Relaxed structures: Imm2 Cu2GeTe3(010) on R3m InGaZnO4(11-20)

6 cells of Cu2GeTe3(010) on 3 of InGaZnO4(11-20), with [001] along [4-40-1]; the film is strained by +0.0% and −2.4% in the plane and +1.3% along its normal. The learned potential PET-MAD placed the film on the substrate, for up to three pairs of terminations. DFT then relaxed up to 6 Å on each side of the interface, with the rest of the substrate held and the rest of the film rigid, and the same atoms of each slab alone.

The interface (24 Cu, 33 Ga, 12 Ge, 33 In, 132 O, 36 Te and 33 Zn atoms), relaxed in r2SCAN+rVV10:
303
Lattice="7.6439 8.5737 0 -9.5549 8.5737 0 0 0 43.2" pbc="T T F"
O -1.844 4.18 6.772
O -7.63 7.833 6.802
O -1.897 7.833 6.802
O 3.836 7.833 6.802
O -5.666 12.754 6.772
O 0.067 12.754 6.772
O 0.313 2.14 6.882
O -3.95 5.733 6.915
O 1.783 5.733 6.915
O -3.509 10.713 6.882
O 2.224 10.713 6.882
O -2.039 14.306 6.915
In -3.798 3.436 7.03
In 1.935 3.436 7.03
Ga -2.104 6.018 7.044
Ga 3.629 6.018 7.044
In -1.887 12.01 7.03
Ga -0.193 14.592 7.044
Zn -9.189 8.854 7.141
Zn -3.456 8.854 7.141
Zn 2.277 8.854 7.141
In -0.932 3.05 8.443
O -4.706 8.067 8.411
O 1.027 8.067 8.411
O 6.76 8.067 8.411
Zn -6.638 8.566 8.425
Zn -0.905 8.566 8.425
Zn 4.828 8.566 8.425
O -6.641 10.573 8.443
O -0.909 10.573 8.443
O 4.824 10.573 8.443
In -4.754 11.623 8.443
In 0.979 11.623 8.443
Ga -4.809 6.088 8.524
Ga 0.924 6.088 8.524
Ga -2.898 14.662 8.524
O -6.696 6.097 8.587
O -0.962 6.097 8.587
O 4.77 6.097 8.587
O 0.88 4.138 8.756
O -2.942 12.712 8.756
O 2.791 12.712 8.756
O -7.597 8.072 10.136
O -1.864 8.072 10.136
O 3.869 8.072 10.136
O -0.022 1.94 10.173
In 1.912 2.963 10.199
O -1.945 4.095 10.166
Ga -1.917 6.053 10.204
Ga 3.816 6.053 10.204
O -3.817 6.177 10.181
O 1.916 6.177 10.181
Zn -3.801 8.552 10.193
Zn 1.932 8.552 10.193
O -3.844 10.513 10.173
O 1.889 10.513 10.173
In -1.91 11.536 10.199
In 3.823 11.536 10.199
O -5.767 12.669 10.166
O -0.034 12.669 10.166
Ga -0.006 14.627 10.204
O -1.906 14.751 10.181
Zn -1.89 17.125 10.193
In -0.956 3.033 11.829
O 0.955 4.107 11.829
O -6.688 6.074 11.829
Ga -4.777 6.055 11.829
O -0.956 6.074 11.829
Ga 0.955 6.055 11.829
O 4.777 6.074 11.829
O -4.777 8.024 11.829
O 0.955 8.024 11.829
O 6.688 8.024 11.829
Zn -6.688 8.58 11.829
Zn -0.956 8.58 11.829
Zn 4.777 8.58 11.829
O -6.688 10.547 11.829
O -0.956 10.547 11.829
O 4.777 10.547 11.829
In -4.777 11.607 11.829
In 0.955 11.607 11.829
O -2.867 12.68 11.829
O 2.866 12.68 11.829
Ga -2.867 14.629 11.829
Zn 0 0.006 13.484
O 0 1.974 13.484
In 1.911 3.033 13.484
O -1.911 4.107 13.484
O -3.822 6.074 13.484
Ga -1.911 6.055 13.484
O 1.911 6.074 13.484
Ga 3.822 6.055 13.484
O -7.644 8.024 13.484
O -1.911 8.024 13.484
O 3.822 8.024 13.484
Zn -3.822 8.58 13.484
Zn 1.911 8.58 13.484
O -3.822 10.547 13.484
O 1.911 10.547 13.484
In -1.911 11.607 13.484
In 3.822 11.607 13.484
O -5.733 12.68 13.484
O 0 12.68 13.484
O -1.911 14.647 13.484
Ga 0 14.629 13.484
In -0.956 3.033 15.139
O 0.955 4.107 15.139
O -6.688 6.074 15.139
Ga -4.777 6.055 15.139
O -0.956 6.074 15.139
Ga 0.955 6.055 15.139
O 4.777 6.074 15.139
O -4.777 8.024 15.139
O 0.955 8.024 15.139
O 6.688 8.024 15.139
Zn -6.688 8.58 15.139
Zn -0.956 8.58 15.139
Zn 4.777 8.58 15.139
O -6.688 10.547 15.139
O -0.956 10.547 15.139
O 4.777 10.547 15.139
In -4.777 11.607 15.139
In 0.955 11.607 15.139
O -2.867 12.68 15.139
O 2.866 12.68 15.139
Ga -2.867 14.629 15.139
Zn 0 0.006 16.794
O 0 1.974 16.794
In 1.911 3.033 16.794
O -1.911 4.107 16.794
O -3.822 6.074 16.794
Ga -1.911 6.055 16.794
O 1.911 6.074 16.794
Ga 3.822 6.055 16.794
O -7.644 8.024 16.794
O -1.911 8.024 16.794
O 3.822 8.024 16.794
Zn -3.822 8.58 16.794
Zn 1.911 8.58 16.794
O -3.822 10.547 16.794
O 1.911 10.547 16.794
In -1.911 11.607 16.794
In 3.822 11.607 16.794
O -5.733 12.68 16.794
O 0 12.68 16.794
O -1.911 14.647 16.794
Ga 0 14.629 16.794
In -0.956 3.033 18.449
O 0.955 4.107 18.449
O -6.688 6.074 18.449
Ga -4.777 6.055 18.449
O -0.956 6.074 18.449
Ga 0.955 6.055 18.449
O 4.777 6.074 18.449
O -4.777 8.024 18.449
O 0.955 8.024 18.449
O 6.688 8.024 18.449
Zn -6.688 8.58 18.449
Zn -0.956 8.58 18.449
Zn 4.777 8.58 18.449
O -6.688 10.547 18.449
O -0.956 10.547 18.449
O 4.777 10.547 18.449
In -4.777 11.607 18.449
In 0.955 11.607 18.449
O -2.867 12.68 18.449
O 2.866 12.68 18.449
Ga -2.867 14.629 18.449
Zn 1.953 8.582 20.033
O 0.008 1.979 20.134
In 1.928 3.013 20.102
O -1.936 4.071 20.105
Ga -1.947 6.04 20.076
O -3.862 6.068 20.135
O 1.929 6.08 20.072
Ga 3.821 6.062 20.067
O -1.943 8.004 20.071
O 3.857 8.074 20.14
Zn -9.513 8.574 20.099
Zn -3.844 8.569 20.119
O -3.86 10.528 20.104
O 1.925 10.53 20.062
In -1.924 11.576 20.053
In 3.821 11.58 20.107
O -5.747 12.674 20.115
O -0.002 12.674 20.109
Ga 0.024 14.615 20.099
O -1.879 14.748 20.076
O -7.588 8.056 20.15
O -2.949 12.756 21.522
O 0.875 8.063 21.589
O -0.971 5.948 21.682
Ga 0.907 6.091 21.701
O 4.807 6.179 21.659
Zn -0.995 8.605 21.723
O -1.024 10.562 21.733
O 2.765 12.611 21.715
Ga -2.859 14.685 21.723
In -0.921 3.05 21.806
O 1.001 4.122 21.754
Ga -4.765 6.042 21.832
O -6.667 6.168 21.753
Zn -6.613 8.54 21.834
Zn 4.845 8.617 21.829
O -6.648 10.532 21.846
In 0.944 11.439 21.761
In -4.765 11.641 21.805
O -4.685 8.03 21.892
O 6.787 8.079 21.862
O 4.778 10.601 21.88
Ga 3.671 6.066 23.177
Zn 1.98 8.429 23.186
In -1.934 11.947 23.206
O 0.005 12.66 23.235
Ga -1.967 6.047 23.317
O 1.845 6.324 23.282
O -1.87 7.896 23.302
Zn -3.529 8.845 23.286
O -1.956 14.373 23.33
Ga -0.098 14.58 23.314
In 1.992 3.176 23.369
O -3.81 5.679 23.399
O 1.777 10.333 23.423
O -3.584 10.76 23.378
In 3.856 11.931 23.4
O -5.729 12.84 23.383
O 0.135 2.043 23.48
O 3.933 7.898 23.521
Zn -9.411 8.685 23.456
O -1.741 4.083 23.552
O -7.552 7.902 23.611
Cu -0.75 3.075 25.047
Cu -6.828 8.478 25.327
Cu 1.046 10.591 25.268
Cu 4.199 8.018 25.495
Te -0.422 5.644 25.71
Te 6.667 7.518 25.665
Te 0.508 13.174 25.706
Te -4.196 8.387 25.826
Te 3.536 10.439 25.822
Cu -1.922 13.784 25.898
Te -7.2 11.072 26.044
Cu -2.77 6.358 26.06
Te -0.091 9.729 27.386
Te 3.146 6.853 27.51
Te -3.277 12.46 27.544
Te -0.63 2.579 27.579
Ge -2.853 9.775 27.587
Ge 3.591 4.141 27.656
Ge 0.445 7.089 27.677
Te -7.155 8.116 27.841
Ge 7.405 8.502 27.929
Te -3.92 5.291 27.999
Ge 1.049 14.101 28.038
Ge 4.394 11.328 28.086
Cu 0.729 10.582 29.693
Cu 0.229 3.571 29.842
Cu 3.947 7.739 29.767
Cu -2.441 13.469 29.751
Te 2.723 3.143 29.915
Te -0.437 6.015 29.905
Te -3.663 8.873 29.911
Cu -6.161 9.278 29.884
Cu -2.913 6.476 29.983
Te 6.423 7.323 29.992
Te 3.204 10.136 30.02
Te 0.018 12.98 30.072
Te -0.828 2.385 31.904
Te -4.013 5.242 31.904
Te 2.994 6.671 31.904
Te -7.198 8.1 31.904
Te -0.191 9.529 31.904
Te -3.376 12.387 31.904
Cu 3.688 4.242 31.951
Cu 0.503 7.1 31.951
Cu 7.51 8.529 31.951
Cu -2.681 9.957 31.951
Cu 4.325 11.386 31.951
Cu 1.14 14.244 31.951
Te 2.747 3.19 34.061
Ge 0.07 3.408 34.131
Te -0.438 6.048 34.061
Ge -3.115 6.266 34.131
Te 6.569 7.477 34.061
Ge 3.892 7.695 34.131
Te -3.623 8.906 34.061
Ge -6.3 9.124 34.131
Te 3.384 10.335 34.061
Ge 0.707 10.553 34.131
Te 0.199 13.193 34.061
Ge -2.478 13.411 34.131
Cu 0.143 0.276 35.747
Cu -3.042 3.134 35.747
Cu 3.965 4.562 35.747
Cu -6.227 5.991 35.747
Cu 0.78 7.42 35.747
Cu -2.405 10.278 35.747
Te -0.702 2.534 36.42
Te -3.887 5.392 36.42
Te 3.12 6.821 36.42
Te -7.072 8.25 36.42
Te -0.065 9.679 36.42
Te -3.25 12.537 36.42

The strained slab of Imm2 Cu2GeTe3(010) alone (24 Cu, 12 Ge and 36 Te atoms), relaxed in r2SCAN+rVV10:
72
Lattice="7.6439 8.5737 0 -9.5549 8.5737 0 0 0 25.6" pbc="T T F"
Te 2.775 3.209 7.302
Te -0.41 6.067 7.303
Te 6.596 7.496 7.303
Te -3.596 8.925 7.302
Te 3.411 10.354 7.302
Te 0.226 13.212 7.303
Cu 0.439 3.81 7.968
Cu -2.746 6.668 7.968
Cu 4.261 8.097 7.968
Cu -5.931 9.526 7.968
Cu 1.076 10.955 7.968
Cu -2.109 13.813 7.968
Ge 3.565 4.106 9.578
Ge 0.381 6.964 9.578
Ge 7.387 8.392 9.578
Ge -2.805 9.821 9.578
Ge 4.202 11.25 9.578
Ge 1.018 14.108 9.578
Te -0.758 2.466 9.673
Te -3.943 5.324 9.673
Te 3.064 6.753 9.673
Te -7.128 8.182 9.673
Te -0.122 9.611 9.673
Te -3.307 12.469 9.673
Te 2.653 3.084 11.812
Cu 0.171 3.522 11.783
Te -0.532 5.941 11.812
Cu -3.014 6.38 11.784
Te 6.475 7.37 11.812
Cu 3.994 7.809 11.784
Te -3.717 8.799 11.812
Cu -6.198 9.238 11.784
Te 3.29 10.228 11.812
Cu 0.809 10.666 11.784
Te 0.105 13.086 11.812
Cu -2.376 13.524 11.784
Te -0.854 2.367 13.805
Te -4.039 5.225 13.805
Te 2.968 6.654 13.805
Te -7.224 8.083 13.805
Te -0.217 9.512 13.805
Te -3.402 12.37 13.805
Cu 3.662 4.225 13.852
Cu 0.477 7.082 13.852
Cu 7.484 8.511 13.852
Cu -2.708 9.94 13.852
Cu 4.299 11.369 13.852
Cu 1.114 14.227 13.852
Te 2.72 3.173 15.962
Ge 0.044 3.391 16.032
Te -0.465 6.031 15.962
Ge -3.141 6.249 16.032
Te 6.542 7.46 15.962
Ge 3.866 7.678 16.032
Te -3.649 8.889 15.962
Ge -6.326 9.107 16.032
Te 3.357 10.318 15.962
Ge 0.681 10.536 16.032
Te 0.172 13.175 15.962
Ge -2.504 13.394 16.032
Cu 0.117 0.258 17.648
Cu -3.068 3.116 17.648
Cu 3.939 4.545 17.648
Cu -6.253 5.974 17.648
Cu 0.754 7.403 17.648
Cu -2.431 10.261 17.648
Te -0.728 2.517 18.321
Te -3.913 5.375 18.321
Te 3.094 6.804 18.321
Te -7.098 8.233 18.321
Te -0.091 9.662 18.321
Te -3.276 12.52 18.321
